Relaxed point defects in HfSn2O6 (Pmma)

Each is one defect in a periodic cell, named by the atoms that it adds and removes. Nearby atoms may have rearranged, and its site needn't be the most stable one. Unless it was free, the lattice is the bulk crystal's, which may come from another functional.

Sn in place of one O atom (Hf16O95Sn33, charge +2), loosely relaxed in r2SCAN:
144
Lattice="6.7727 -6.4135 0 6.7727 6.4135 0 0 0 20.3146" pbc="T T T"
O 5.067 -3.243 0.449
O 5.101 0.016 0.385
O 11.838 0.037 0.449
O 5.101 3.19 0.385
O 7.159 -1.596 1.649
O 7.159 4.803 1.648
O 7.152 -4.81 1.704
Hf 8.471 -3.208 1.698
O 3.018 -1.597 1.67
Hf 5.086 -1.575 1.733
O 9.79 -1.61 1.671
Hf 1.699 0.001 1.698
Hf 8.482 0.003 1.695
O 3.014 1.604 1.669
Hf 5.091 1.603 1.709
O 7.167 1.603 1.662
O 9.797 1.604 1.737
Hf 8.481 3.204 1.695
Hf 5.086 4.782 1.733
Hf 5.087 -4.81 1.835
O 5.088 0.004 3.033
O 5.089 3.203 3.033
O 5.096 -3.168 3.056
O 11.868 -0.039 3.056
O 8.464 -3.202 3.76
O 1.692 -0.005 3.76
O 8.469 -0.003 3.759
O 8.469 3.21 3.759
O 6.393 -4.81 5.078
Sn 8.463 -4.81 5.083
Sn 5.081 -3.197 5.103
O 3.761 -1.598 5.094
O 6.4 -1.596 5.101
Sn 8.466 -1.601 5.092
O 10.533 -1.609 5.093
Sn 5.08 0.004 5.093
Sn 11.854 -0.009 5.103
O 3.759 1.603 5.079
O 6.401 1.603 5.084
Sn 8.469 1.604 5.088
O 10.541 1.604 5.07
Sn 5.08 3.203 5.093
O 6.4 4.803 5.101
Sn 8.466 4.808 5.092
O 8.459 -3.209 6.392
O 1.686 0.003 6.393
O 8.47 0.003 6.398
O 8.47 3.204 6.398
O 5.071 -3.196 7.151
O 5.069 0.009 7.15
O 11.843 -0.01 7.151
O 5.068 3.198 7.15
Sn 8.45 -3.206 8.437
Sn 5.068 -1.588 8.448
Sn 1.678 0 8.438
Sn 11.834 1.604 8.418
Sn 5.068 4.796 8.448
O 7.131 -4.81 8.463
O 2.998 -1.6 8.474
O 7.138 -1.6 8.469
O 9.771 -1.606 8.473
Sn 8.457 0.002 8.45
O 2.989 1.603 8.488
Sn 5.065 1.604 8.456
O 7.141 1.604 8.478
O 9.774 1.604 8.462
Sn 8.457 3.205 8.451
O 7.138 4.808 8.469
O 5.08 -3.221 9.749
O 11.854 0.015 9.749
O 5.055 0.004 9.768
O 5.056 3.203 9.768
O 8.421 -3.215 10.51
O 1.648 0.009 10.513
O 8.489 0.003 10.517
O 8.489 3.205 10.518
Sn 4.996 -3.149 11.757
O 10.495 -1.65 11.827
O 3.721 -1.556 11.832
O 6.377 -1.596 11.756
Sn 8.428 -1.601 11.8
Sn 11.769 -0.056 11.757
Sn 5.095 0.007 11.82
Sn 1.769 1.605 11.755
O 6.398 1.603 11.818
Sn 8.455 1.604 11.811
O 10.538 1.604 11.833
Sn 5.095 3.2 11.819
O 6.377 4.804 11.757
Sn 8.428 4.809 11.803
O 3.787 1.604 11.85
O 6.39 -4.81 12.064
O 8.437 -3.224 13.127
O 1.661 0.021 13.132
O 8.436 -0.003 13.124
O 8.434 3.21 13.125
O 5.204 -3.111 13.796
O 11.973 -0.095 13.797
O 5.103 0.007 13.887
O 5.106 3.199 13.886
Sn 6.343 -4.808 14.239
O 3.062 -1.67 15.132
O 9.834 -1.544 15.131
Sn 8.638 -3.154 15.209
Sn 5.126 -1.586 15.183
O 7.187 -1.645 15.193
Sn 1.872 -0.058 15.211
Sn 8.404 -0.018 15.175
O 3.068 1.602 15.198
Sn 5.119 1.603 15.215
O 7.13 1.601 15.214
O 9.65 1.603 15.192
Sn 8.399 3.222 15.177
Sn 5.125 4.791 15.182
O 7.188 4.855 15.192
Sn 11.342 1.601 16.237
O 5.083 0.004 16.532
O 5.087 3.201 16.531
O 5.045 -2.874 16.737
O 11.814 -0.337 16.738
O 8.493 -3.208 17.248
O 1.72 0.001 17.247
O 8.497 -0.031 17.243
O 8.493 3.238 17.243
O 10.625 1.604 18.271
O 6.405 -4.811 18.562
Hf 1.765 -1.619 18.628
Hf 8.538 -1.588 18.627
Hf 5.098 0.016 18.625
Hf 1.722 1.604 18.613
O 3.783 1.604 18.608
O 6.436 1.602 18.587
Hf 8.465 1.603 18.561
Hf 5.099 3.19 18.625
O 3.801 -1.576 18.746
O 6.46 -1.551 18.716
O 10.573 -1.634 18.747
O 6.46 4.759 18.72
Hf 5.198 -3.115 18.781
Hf 11.969 -0.092 18.781
O 8.444 -3.22 19.902
O 1.674 0.013 19.902
O 8.573 0.047 19.891
O 8.573 3.159 19.891

Sn in place of one O atom (Hf16O95Sn33, charge +4), loosely relaxed in r2SCAN:
144
Lattice="6.7727 -6.4135 0 6.7727 6.4135 0 0 0 20.3146" pbc="T T T"
O 5.006 -3.236 0.413
O 5.005 0 0.379
O 11.803 0 0.444
O 5.006 3.236 0.413
Hf 4.979 -1.616 1.644
Hf 1.585 0 1.635
Hf 4.979 1.616 1.644
Hf 8.388 -3.197 1.655
O 2.911 -1.591 1.693
O 7.051 -1.612 1.732
O 9.691 -1.59 1.736
Hf 11.755 -1.603 1.744
Hf 8.363 0 1.706
O 2.911 1.591 1.693
O 7.051 1.611 1.733
O 9.691 1.59 1.735
Hf 11.755 1.603 1.744
Hf 8.388 3.196 1.654
O 7.055 -4.789 1.776
O 7.055 4.788 1.776
O 4.973 0 2.993
O 4.902 -3.149 3.092
O 11.724 0 3.079
O 4.902 3.149 3.092
O 1.609 0 3.738
O 8.455 -3.178 3.782
O 8.361 0 3.836
O 8.455 3.178 3.782
Sn 5.215 0 4.94
Sn 8.269 -4.785 4.968
Sn 8.268 4.785 4.967
O 6.256 -4.787 5.078
Sn 4.954 -3.183 5.122
O 6.343 -1.646 5.112
Sn 8.416 -1.612 5.133
Sn 11.746 0 5.095
O 6.343 1.646 5.113
Sn 8.416 1.612 5.132
Sn 4.954 3.182 5.122
O 6.256 4.786 5.077
O 10.453 -1.62 5.222
O 10.453 1.62 5.222
O 3.648 -1.413 5.386
O 3.649 1.413 5.384
O 1.363 0 6.318
O 8.42 -3.271 6.419
O 8.371 0 6.447
O 8.42 3.271 6.419
Sn 3.12 -0.001 7.128
O 5.115 -3.151 7.181
O 5.146 0 7.21
O 11.821 0 7.167
O 5.115 3.151 7.181
Sn 5.066 -4.78 8.399
O 3.138 -1.536 8.445
O 3.137 1.536 8.443
Sn 5.067 4.78 8.399
O 7.147 -4.809 8.528
Sn 8.537 -3.274 8.472
O 7.253 -1.638 8.518
O 9.817 -1.623 8.479
Sn 8.524 0 8.476
O 7.253 1.638 8.519
O 9.816 1.623 8.479
Sn 8.536 3.275 8.472
O 7.147 4.81 8.526
Sn 5.256 -1.661 8.627
Sn 5.255 1.661 8.627
Sn 0.779 0 9.72
O 5.106 -3.27 9.818
O 5.198 0 9.814
O 12.144 0 9.786
O 5.107 3.27 9.818
O 8.553 -3.253 10.549
O 8.54 0 10.519
O 8.556 3.253 10.549
O 6.494 -4.859 11.794
O 3.819 -1.587 11.793
O 6.448 -1.624 11.79
Sn 8.517 -1.587 11.833
O 10.597 -1.595 11.808
O 3.819 1.588 11.794
O 6.448 1.624 11.79
Sn 8.517 1.587 11.833
O 10.597 1.594 11.807
O 6.494 4.858 11.796
Sn 5.145 -3.224 11.874
Sn 5.167 0 11.887
Sn 5.145 3.224 11.875
Sn 1.797 -1.696 12.025
Sn 11.853 -0.001 11.953
Sn 1.798 1.696 12.025
O 1.771 0 13.121
O 8.506 0 13.138
O 8.518 -3.123 13.198
O 8.518 3.123 13.198
O 5.114 -3.221 13.902
O 5.117 0 13.905
O 5.114 3.221 13.903
O 11.881 0 13.953
O 7.181 -4.808 15.158
O 3.026 -1.609 15.158
Sn 5.104 -1.606 15.231
O 7.165 -1.599 15.207
O 9.809 -1.595 15.238
Sn 8.483 0 15.236
O 3.026 1.609 15.158
Sn 5.104 1.605 15.231
O 7.165 1.599 15.207
O 9.809 1.595 15.238
O 7.181 4.808 15.158
Sn 5.105 -4.808 15.272
Sn 8.487 -3.189 15.276
Sn 1.717 0 15.264
Sn 8.487 3.189 15.276
Sn 5.105 4.809 15.272
O 5.087 -3.197 16.547
O 5.061 0 16.53
O 5.087 3.197 16.547
O 11.891 0 16.57
O 8.446 -3.207 17.299
O 1.684 0 17.287
O 8.436 0 17.293
O 8.446 3.207 17.299
O 6.366 -4.806 18.639
Hf 8.434 -4.805 18.612
Hf 5.047 -3.211 18.635
O 3.731 -1.606 18.629
O 6.362 -1.606 18.643
Hf 8.434 -1.59 18.62
O 10.505 -1.598 18.628
Hf 5.051 0 18.607
O 3.731 1.605 18.629
O 6.362 1.607 18.643
Hf 8.434 1.59 18.619
O 10.505 1.598 18.628
Hf 5.047 3.21 18.635
O 6.366 4.806 18.639
Hf 8.434 4.805 18.612
Hf 11.827 0 18.662
O 8.42 -3.205 19.935
O 1.615 0 19.92
O 8.42 3.205 19.934
O 8.412 0 19.955

Sn in place of one O atom (Hf16O95Sn33, charge +3, atomic moments summing to 0.8 μB), loosely relaxed in r2SCAN:
144
Lattice="6.7727 -6.4135 0 6.7727 6.4135 0 0 0 20.3146" pbc="T T T"
O 5.078 -3.243 0.444
O 5.098 0.007 0.372
O 11.849 0.036 0.444
O 5.098 3.199 0.372
O 7.161 -1.596 1.644
O 7.168 1.603 1.646
O 7.161 4.803 1.643
O 7.155 -4.81 1.692
Hf 8.475 -3.207 1.705
O 3.022 -1.599 1.665
Hf 5.089 -1.574 1.747
O 9.795 -1.608 1.665
Hf 1.702 0 1.705
Hf 8.484 0.003 1.705
O 3.016 1.604 1.656
Hf 5.092 1.603 1.702
O 9.802 1.604 1.727
Hf 8.483 3.204 1.705
Hf 5.089 4.781 1.747
Hf 5.091 -4.81 1.846
O 5.092 0.01 3.029
O 5.092 3.196 3.029
O 5.098 -3.168 3.057
O 11.871 -0.038 3.057
O 8.469 -3.201 3.758
O 1.696 -0.005 3.758
O 8.471 -0.002 3.759
O 8.47 3.209 3.759
O 6.397 -4.81 5.075
Sn 5.084 -3.198 5.109
Sn 1.698 -1.606 5.095
O 3.765 -1.597 5.091
O 6.402 -1.596 5.101
Sn 8.47 -1.6 5.095
O 10.538 -1.609 5.091
Sn 5.083 0.005 5.096
Sn 11.857 -0.009 5.109
Sn 1.695 1.604 5.083
O 3.762 1.604 5.077
O 6.404 1.604 5.087
Sn 8.473 1.604 5.093
O 10.545 1.604 5.068
Sn 5.083 3.202 5.096
O 6.402 4.803 5.101
O 8.461 -3.211 6.392
O 1.689 0.005 6.392
O 8.474 0.003 6.399
O 8.474 3.205 6.399
O 5.072 -3.199 7.158
O 5.065 0.011 7.156
O 11.844 -0.007 7.158
O 5.065 3.196 7.156
Sn 8.449 -3.204 8.433
Sn 5.066 -1.588 8.445
Sn 1.676 -0.002 8.434
Sn 8.454 0.001 8.45
Sn 11.832 1.604 8.426
Sn 5.066 4.796 8.445
O 7.131 -4.81 8.485
O 2.996 -1.6 8.482
O 7.136 -1.602 8.474
O 9.769 -1.606 8.481
O 2.986 1.604 8.515
Sn 5.065 1.604 8.461
O 7.139 1.604 8.488
O 9.771 1.604 8.48
Sn 8.454 3.206 8.45
O 7.136 4.81 8.474
O 5.072 -3.215 9.757
O 5.055 -0.001 9.777
O 11.845 0.01 9.757
O 5.056 3.208 9.777
O 8.418 -3.202 10.522
O 1.645 -0.004 10.523
O 8.469 -0.007 10.524
O 8.469 3.215 10.525
Sn 1.773 1.604 11.726
Sn 4.96 -3.152 11.758
O 6.352 -1.613 11.807
Sn 8.406 -1.603 11.814
Sn 11.732 -0.053 11.758
Sn 5.086 0.006 11.82
O 6.384 1.603 11.832
Sn 8.433 1.604 11.798
O 10.514 1.604 11.83
Sn 5.086 3.201 11.82
O 6.352 4.821 11.809
Sn 8.405 4.811 11.815
O 10.473 -1.656 11.87
O 3.699 -1.551 11.874
O 3.778 1.604 11.867
O 6.379 -4.81 12.031
O 8.417 -0.001 13.126
O 8.415 3.208 13.127
O 8.378 -3.261 13.165
O 1.604 0.056 13.169
O 5.168 -3.175 13.825
O 11.937 -0.031 13.826
O 5.087 0.008 13.89
O 5.09 3.197 13.89
Sn 6.406 -4.811 14.147
O 3.077 -1.702 15.139
O 9.849 -1.511 15.138
O 9.664 1.603 15.139
Sn 8.67 -3.121 15.233
O 7.193 -1.653 15.184
Sn 5.136 -1.596 15.168
Sn 1.904 -0.091 15.233
Sn 8.387 -0.011 15.17
O 3.036 1.602 15.201
Sn 5.105 1.603 15.22
O 7.121 1.601 15.217
Sn 8.383 3.215 15.17
Sn 5.135 4.801 15.167
O 7.193 4.862 15.184
Sn 11.283 1.602 16.251
O 5.073 -0.01 16.52
O 5.077 3.216 16.519
O 5.136 -2.957 16.681
O 11.906 -0.252 16.682
O 8.502 -3.209 17.246
O 1.73 0.002 17.246
O 8.516 -0.017 17.229
O 8.513 3.224 17.229
O 10.636 1.604 18.264
O 6.421 -4.811 18.57
Hf 1.778 -1.627 18.626
Hf 8.55 -1.581 18.626
Hf 5.099 0.015 18.626
Hf 1.734 1.603 18.628
O 3.79 1.604 18.593
O 6.436 1.602 18.569
Hf 8.46 1.603 18.573
Hf 5.101 3.191 18.626
O 3.821 -1.602 18.688
O 10.594 -1.608 18.687
O 6.469 -1.55 18.681
O 6.469 4.757 18.685
Hf 5.226 -3.118 18.795
Hf 11.997 -0.09 18.795
O 8.461 -3.209 19.893
O 1.691 0.002 19.893
O 8.577 0.043 19.885
O 8.576 3.163 19.885
